Relaxed point defects in Cd2TlAgSe4 (I-4)

Each is one defect in a periodic cell, named by the atoms that it adds and removes. Nearby atoms may have rearranged, and its site needn't be the most stable one. Unless it was free, the lattice is the bulk crystal's, which may come from another functional.

One Tl vacancy (Ag6Cd12Se24Tl5), relaxed in r2SCAN:
47
Lattice="3.0692 -9.2077 -6.1668 3.0692 9.2077 -6.1668 12.2769 24.5538 0" pbc="T T T"
Se 10.694 10.521 -10.857
Se 16.967 23.034 -10.706
Cd 6.505 3.371 -9.73
Ag 9.436 12.226 -9.391
Cd 12.291 15.297 -9.273
Ag 15.234 18.601 -9.155
Ag 15.524 24.584 -9.005
Ag 9.471 5.733 -8.945
Se 7.728 10.739 -7.892
Se 13.684 23.037 -7.855
Se 4.621 -4.514 -7.769
Se 4.656 7.686 -7.807
Se 10.735 7.686 -7.807
Se 10.738 19.916 -7.757
Se 7.638 4.461 -7.662
Se 10.794 13.758 -7.718
Se 13.847 16.851 -7.75
Se 4.628 0.805 -6.915
Cd 9.18 9.2 -6.269
Tl 6.172 12.247 -6.32
Cd 15.346 21.673 -6.305
Tl 6.079 6.114 -6.162
Cd 3.088 9.167 -6.197
Tl 12.411 12.248 -6.154
Cd 9.303 15.457 -6.24
Tl 12.295 18.385 -6.184
Tl 12.202 24.535 -6.179
Cd 3.067 2.808 -6.03
Cd 9.167 21.268 -6.044
Se 4.597 -0.931 -5.249
Se 7.707 7.653 -4.655
Se 4.735 10.634 -4.654
Se 10.698 10.735 -4.689
Se 7.667 13.852 -4.741
Se 13.847 20.088 -4.698
Se 4.627 4.514 -4.583
Se 10.722 22.92 -4.619
Se 10.921 16.801 -4.507
Se 13.574 26.113 -4.496
Cd 3.062 0.022 -3.261
Cd 9.114 12.254 -3.206
Cd 9.276 18.467 -3.169
Cd 3.298 6.227 -2.995
Ag 6.179 9.012 -2.989
Ag 12.243 21.46 -3.014
Se 10.889 19.801 -1.489
Se 4.612 7.776 -1.391
